Relaxed structures from a DFT study of CH3CNHCH2 adsorbed on Ru(10-15)

They can include metastable forms and reference structures, such as a clean host or a free molecule. Learned potentials proposed many of the starting structures, and made any amorphous part.

A slab (C3H6NRu80), relaxed in rev-vdW-DF2 with the first 40 atoms held:
90
Lattice="12.5651 0 0 -1.1695 10.7792 0 0 0 25" pbc="T T F"
Ru 6.883 0.747 6
Ru 6.591 3.442 6
Ru 6.299 6.136 6
Ru 6.006 8.831 6
Ru 0.308 0.034 6.134
Ru 0.016 2.728 6.134
Ru -0.276 5.423 6.134
Ru -0.569 8.118 6.134
Ru 4.544 1.856 6.803
Ru 4.252 4.551 6.803
Ru 3.96 7.246 6.803
Ru 3.667 9.941 6.803
Ru 10.535 1.143 6.937
Ru 10.242 3.838 6.937
Ru 9.95 6.533 6.937
Ru 9.657 9.227 6.937
Ru 2.498 0.271 7.607
Ru 2.205 2.966 7.607
Ru 1.913 5.661 7.607
Ru 1.621 8.355 7.607
Ru 8.196 2.252 7.741
Ru 7.903 4.947 7.741
Ru 7.611 7.642 7.741
Ru 7.318 10.337 7.741
Ru 0.159 1.381 8.411
Ru -0.134 4.075 8.411
Ru -0.426 6.77 8.411
Ru -0.718 9.465 8.411
Ru 6.149 0.667 8.544
Ru 5.857 3.362 8.544
Ru 5.564 6.057 8.544
Ru 5.272 8.752 8.544
Ru 10.385 2.49 9.214
Ru 10.092 5.185 9.214
Ru 9.8 7.88 9.214
Ru 9.508 10.574 9.214
Ru 3.81 1.777 9.348
Ru 3.518 4.471 9.348
Ru 3.225 7.166 9.348
Ru 2.933 9.861 9.348
Ru 8.347 0.908 9.997
Ru 8.055 3.598 10.006
Ru 7.765 6.293 10.008
Ru 7.473 8.99 10.007
Ru 1.764 0.19 10.11
Ru 1.469 2.887 10.107
Ru 1.185 5.58 10.112
Ru 0.89 8.274 10.111
Ru 6.001 2.015 10.785
Ru 5.712 4.706 10.794
Ru 5.415 7.404 10.795
Ru 5.122 10.099 10.796
Ru 11.967 1.3 10.931
Ru 11.674 3.994 10.934
Ru 11.384 6.688 10.934
Ru 11.094 9.382 10.932
Ru 3.92 0.436 11.611
Ru 3.616 3.129 11.638
Ru 9.626 2.41 11.742
Ru 9.334 5.098 11.743
Ru 3.345 5.825 11.657
Ru 9.042 7.797 11.745
Ru 3.043 8.517 11.659
Ru 8.754 10.495 11.731
Ru 1.577 1.533 12.315
Ru 1.28 4.233 12.324
Ru 0.995 6.923 12.324
Ru 0.704 9.62 12.319
Ru 7.57 0.8 12.508
Ru 7.25 3.514 12.472
Ru 6.975 6.204 12.468
Ru 6.702 8.87 12.453
Ru 11.885 2.651 13.077
Ru 11.596 5.349 13.08
Ru 11.301 8.046 13.079
Ru 11.01 10.738 13.077
Ru 5.033 4.637 13.228
Ru 4.747 7.318 13.227
Ru 5.273 2.012 13.272
Ru 4.421 9.986 13.289
C 7.831 0.56 14.619
C 5.356 0.7 14.805
H 7.461 10.629 14.867
N 6.55 0.015 15.089
H 8.023 1.542 15.079
H 3.284 0.836 15.375
C 4.251 0.557 15.816
H 5.398 10.2 15.928
H 2.997 10.298 16.188
H 4.441 1.217 16.68

A slab (C3H6NRu80), relaxed in rev-vdW-DF2 with the first 40 atoms held:
90
Lattice="12.5651 0 0 -1.1695 10.7792 0 0 0 25" pbc="T T F"
Ru 6.883 0.747 6
Ru 6.591 3.442 6
Ru 6.299 6.136 6
Ru 6.006 8.831 6
Ru 0.308 0.034 6.134
Ru 0.016 2.728 6.134
Ru -0.276 5.423 6.134
Ru -0.569 8.118 6.134
Ru 4.544 1.856 6.803
Ru 4.252 4.551 6.803
Ru 3.96 7.246 6.803
Ru 3.667 9.941 6.803
Ru 10.535 1.143 6.937
Ru 10.242 3.838 6.937
Ru 9.95 6.533 6.937
Ru 9.657 9.227 6.937
Ru 2.498 0.271 7.607
Ru 2.205 2.966 7.607
Ru 1.913 5.661 7.607
Ru 1.621 8.355 7.607
Ru 8.196 2.252 7.741
Ru 7.903 4.947 7.741
Ru 7.611 7.642 7.741
Ru 7.318 10.337 7.741
Ru 0.159 1.381 8.411
Ru -0.134 4.075 8.411
Ru -0.426 6.77 8.411
Ru -0.718 9.465 8.411
Ru 6.149 0.667 8.544
Ru 5.857 3.362 8.544
Ru 5.564 6.057 8.544
Ru 5.272 8.752 8.544
Ru 10.385 2.49 9.214
Ru 10.092 5.185 9.214
Ru 9.8 7.88 9.214
Ru 9.508 10.574 9.214
Ru 3.81 1.777 9.348
Ru 3.518 4.471 9.348
Ru 3.225 7.166 9.348
Ru 2.933 9.861 9.348
Ru 8.348 0.904 10.005
Ru 8.054 3.6 10.007
Ru 7.762 6.298 10.007
Ru 7.474 8.991 10.009
Ru 1.772 0.194 10.113
Ru 1.473 2.885 10.114
Ru 1.183 5.58 10.117
Ru 0.892 8.275 10.114
Ru 6.003 2.018 10.795
Ru 5.712 4.709 10.793
Ru 5.417 7.403 10.793
Ru 5.123 10.1 10.795
Ru 11.975 1.296 10.938
Ru 11.678 4.001 10.946
Ru 11.387 6.682 10.937
Ru 11.091 9.385 10.936
Ru 3.933 0.426 11.643
Ru 3.634 3.12 11.647
Ru 3.346 5.819 11.645
Ru 3.052 8.513 11.646
Ru 9.642 2.409 11.722
Ru 9.345 5.102 11.72
Ru 9.05 7.801 11.731
Ru 8.753 10.495 11.739
Ru 1.59 1.526 12.33
Ru 1.289 4.229 12.336
Ru 1.01 6.935 12.329
Ru 0.704 9.619 12.323
Ru 7.551 0.821 12.469
Ru 7.258 3.515 12.47
Ru 6.965 6.213 12.469
Ru 6.673 8.905 12.47
Ru 11.93 2.668 13.115
Ru 11.616 5.347 13.137
Ru 11.317 8.065 13.089
Ru 11.021 10.714 13.088
Ru 5.329 1.942 13.23
Ru 5.035 4.637 13.228
Ru 4.742 7.332 13.23
Ru 4.45 10.027 13.232
C 10.501 5.109 14.796
H 8.777 6.369 14.928
C 11.004 2.707 14.986
H 10.35 1.851 15.205
H 10.282 7.195 15.34
N 10.329 3.928 15.368
C 9.745 6.235 15.443
H 11.943 2.609 15.575
H 9.671 3.862 16.155
H 9.56 6.056 16.518

A slab (C3H6NRu80), relaxed in rev-vdW-DF2 with the first 40 atoms held:
90
Lattice="12.5651 0 0 -1.1695 10.7792 0 0 0 25" pbc="T T F"
Ru 6.883 0.747 6
Ru 6.591 3.442 6
Ru 6.299 6.136 6
Ru 6.006 8.831 6
Ru 0.308 0.034 6.134
Ru 0.016 2.728 6.134
Ru -0.276 5.423 6.134
Ru -0.569 8.118 6.134
Ru 4.544 1.856 6.803
Ru 4.252 4.551 6.803
Ru 3.96 7.246 6.803
Ru 3.667 9.941 6.803
Ru 10.535 1.143 6.937
Ru 10.242 3.838 6.937
Ru 9.95 6.533 6.937
Ru 9.657 9.227 6.937
Ru 2.498 0.271 7.607
Ru 2.205 2.966 7.607
Ru 1.913 5.661 7.607
Ru 1.621 8.355 7.607
Ru 8.196 2.252 7.741
Ru 7.903 4.947 7.741
Ru 7.611 7.642 7.741
Ru 7.318 10.337 7.741
Ru 0.159 1.381 8.411
Ru -0.134 4.075 8.411
Ru -0.426 6.77 8.411
Ru -0.718 9.465 8.411
Ru 6.149 0.667 8.544
Ru 5.857 3.362 8.544
Ru 5.564 6.057 8.544
Ru 5.272 8.752 8.544
Ru 10.385 2.49 9.214
Ru 10.092 5.185 9.214
Ru 9.8 7.88 9.214
Ru 9.508 10.574 9.214
Ru 3.81 1.777 9.348
Ru 3.518 4.471 9.348
Ru 3.225 7.166 9.348
Ru 2.933 9.861 9.348
Ru 8.347 0.904 10.006
Ru 8.059 3.603 10.009
Ru 7.758 6.296 10.004
Ru 7.472 8.991 10.01
Ru 1.771 0.185 10.118
Ru 1.472 2.888 10.114
Ru 1.18 5.579 10.114
Ru 0.892 8.272 10.121
Ru 6.004 2.014 10.794
Ru 5.71 4.709 10.795
Ru 5.415 7.403 10.794
Ru 5.127 10.098 10.796
Ru 11.963 1.289 10.935
Ru 11.685 3.997 10.928
Ru 11.376 6.71 10.889
Ru 11.083 9.389 10.941
Ru 3.928 0.418 11.643
Ru 3.638 3.121 11.646
Ru 3.044 8.505 11.647
Ru 9.62 2.407 11.737
Ru 9.341 5.109 11.731
Ru 3.338 5.81 11.655
Ru 9.05 7.791 11.739
Ru 8.753 10.497 11.745
Ru 1.606 1.491 12.307
Ru 0.966 6.922 12.324
Ru 0.69 9.607 12.329
Ru 1.295 4.202 12.378
Ru 7.553 0.821 12.47
Ru 7.261 3.51 12.472
Ru 6.968 6.213 12.47
Ru 6.671 8.902 12.472
Ru 11.883 2.646 13.139
Ru 11.519 5.324 13.121
Ru 11.29 8.03 13.084
Ru 11.022 10.73 13.087
Ru 5.322 1.943 13.226
Ru 5.043 4.637 13.231
Ru 4.736 7.324 13.228
Ru 4.447 10.024 13.231
C 1.46 3.984 14.505
C 11.553 4.119 14.74
H 2.269 3.295 14.785
N 0.183 3.424 14.979
H 1.618 4.981 14.95
H 9.494 4.188 15.35
H 0.219 2.809 15.803
C 10.48 3.963 15.777
H 10.452 2.936 16.187
H 10.659 4.661 16.614

A slab (C3H6NRu80), relaxed in rev-vdW-DF2 with the first 40 atoms held:
90
Lattice="12.5651 0 0 -1.1695 10.7792 0 0 0 25" pbc="T T F"
Ru 6.883 0.747 6
Ru 6.591 3.442 6
Ru 6.299 6.136 6
Ru 6.006 8.831 6
Ru 0.308 0.034 6.134
Ru 0.016 2.728 6.134
Ru -0.276 5.423 6.134
Ru -0.569 8.118 6.134
Ru 4.544 1.856 6.803
Ru 4.252 4.551 6.803
Ru 3.96 7.246 6.803
Ru 3.667 9.941 6.803
Ru 10.535 1.143 6.937
Ru 10.242 3.838 6.937
Ru 9.95 6.533 6.937
Ru 9.657 9.227 6.937
Ru 2.498 0.271 7.607
Ru 2.205 2.966 7.607
Ru 1.913 5.661 7.607
Ru 1.621 8.355 7.607
Ru 8.196 2.252 7.741
Ru 7.903 4.947 7.741
Ru 7.611 7.642 7.741
Ru 7.318 10.337 7.741
Ru 0.159 1.381 8.411
Ru -0.134 4.075 8.411
Ru -0.426 6.77 8.411
Ru -0.718 9.465 8.411
Ru 6.149 0.667 8.544
Ru 5.857 3.362 8.544
Ru 5.564 6.057 8.544
Ru 5.272 8.752 8.544
Ru 10.385 2.49 9.214
Ru 10.092 5.185 9.214
Ru 9.8 7.88 9.214
Ru 9.508 10.574 9.214
Ru 3.81 1.777 9.348
Ru 3.518 4.471 9.348
Ru 3.225 7.166 9.348
Ru 2.933 9.861 9.348
Ru 8.339 0.907 10.004
Ru 8.057 3.604 10.011
Ru 7.775 6.298 10.02
Ru 7.462 8.988 10.006
Ru 1.764 0.185 10.119
Ru 1.476 2.887 10.111
Ru 1.175 5.582 10.119
Ru 0.881 8.276 10.122
Ru 5.995 2.011 10.806
Ru 5.708 4.726 10.812
Ru 5.413 7.399 10.809
Ru 5.115 10.105 10.803
Ru 11.966 1.29 10.937
Ru 11.675 3.986 10.937
Ru 11.378 6.686 10.941
Ru 11.092 9.378 10.957
Ru 3.918 0.426 11.638
Ru 3.637 3.122 11.645
Ru 3.328 5.817 11.647
Ru 9.626 2.386 11.731
Ru 3.045 8.507 11.652
Ru 8.748 10.514 11.71
Ru 9.318 5.061 11.79
Ru 8.999 7.84 11.785
Ru 1.568 1.537 12.323
Ru 1.278 4.229 12.336
Ru 0.98 6.916 12.347
Ru 0.714 9.62 12.341
Ru 7.544 0.824 12.474
Ru 7.234 3.483 12.469
Ru 7.011 6.229 12.54
Ru 6.636 8.933 12.471
Ru 11.911 2.635 13.087
Ru 11.622 5.337 13.102
Ru 11.231 8 13.104
Ru 11.041 10.76 13.098
Ru 5.299 1.937 13.239
Ru 5.001 4.63 13.24
Ru 4.704 7.33 13.239
Ru 4.418 10.028 13.236
C 9.342 5.217 13.915
C 9.248 7.698 13.877
N 8.602 6.438 14.222
H 8.837 4.359 14.394
H 10.353 5.249 14.52
H 9.206 9.744 14.642
C 8.841 8.737 14.904
H 7.733 8.82 14.987
H 8.184 6.441 15.165
H 9.235 8.468 15.903

A slab (C3H6NRu80), relaxed in rev-vdW-DF2 with the first 40 atoms held:
90
Lattice="12.5651 0 0 -1.1695 10.7792 0 0 0 25" pbc="T T F"
Ru 6.883 0.747 6
Ru 6.591 3.442 6
Ru 6.299 6.136 6
Ru 6.006 8.831 6
Ru 0.308 0.034 6.134
Ru 0.016 2.728 6.134
Ru -0.276 5.423 6.134
Ru -0.569 8.118 6.134
Ru 4.544 1.856 6.803
Ru 4.252 4.551 6.803
Ru 3.96 7.246 6.803
Ru 3.667 9.941 6.803
Ru 10.535 1.143 6.937
Ru 10.242 3.838 6.937
Ru 9.95 6.533 6.937
Ru 9.657 9.227 6.937
Ru 2.498 0.271 7.607
Ru 2.205 2.966 7.607
Ru 1.913 5.661 7.607
Ru 1.621 8.355 7.607
Ru 8.196 2.252 7.741
Ru 7.903 4.947 7.741
Ru 7.611 7.642 7.741
Ru 7.318 10.337 7.741
Ru 0.159 1.381 8.411
Ru -0.134 4.075 8.411
Ru -0.426 6.77 8.411
Ru -0.718 9.465 8.411
Ru 6.149 0.667 8.544
Ru 5.857 3.362 8.544
Ru 5.564 6.057 8.544
Ru 5.272 8.752 8.544
Ru 10.385 2.49 9.214
Ru 10.092 5.185 9.214
Ru 9.8 7.88 9.214
Ru 9.508 10.574 9.214
Ru 3.81 1.777 9.348
Ru 3.518 4.471 9.348
Ru 3.225 7.166 9.348
Ru 2.933 9.861 9.348
Ru 8.345 0.909 10.008
Ru 8.057 3.602 10.011
Ru 7.763 6.296 10.008
Ru 7.469 8.987 10.007
Ru 1.763 0.191 10.119
Ru 1.476 2.885 10.117
Ru 1.184 5.585 10.116
Ru 0.886 8.277 10.117
Ru 6.004 2.018 10.793
Ru 5.711 4.712 10.794
Ru 5.419 7.405 10.795
Ru 5.124 10.101 10.793
Ru 11.671 3.993 10.937
Ru 11.379 6.673 10.903
Ru 11.971 1.299 10.955
Ru 11.102 9.385 10.95
Ru 3.928 0.432 11.648
Ru 3.632 3.124 11.643
Ru 3.339 5.818 11.646
Ru 3.051 8.506 11.642
Ru 9.626 2.413 11.737
Ru 9.339 5.111 11.739
Ru 9.053 7.788 11.73
Ru 8.745 10.493 11.715
Ru 1.591 1.562 12.328
Ru 1.28 4.223 12.323
Ru 0.983 6.928 12.32
Ru 0.757 9.618 12.316
Ru 7.549 0.823 12.469
Ru 7.254 3.515 12.473
Ru 6.965 6.212 12.472
Ru 6.668 8.907 12.47
Ru 11.892 2.688 13.088
Ru 11.583 5.356 13.086
Ru 10.995 10.749 13.132
Ru 5.32 1.944 13.23
Ru 5.025 4.638 13.23
Ru 4.738 7.332 13.23
Ru 11.334 8.042 13.161
Ru 4.444 10.026 13.228
H 9.078 9.564 14.7
C 9.758 10.417 14.787
C -0.8 8.98 14.872
H 10.495 0.516 15.275
H 1.09 8.003 15.262
N 11.047 10.079 15.304
C 0.414 8.73 15.725
H 0.98 9.664 15.91
H -1.105 10.687 16.023
H 0.092 8.329 16.703
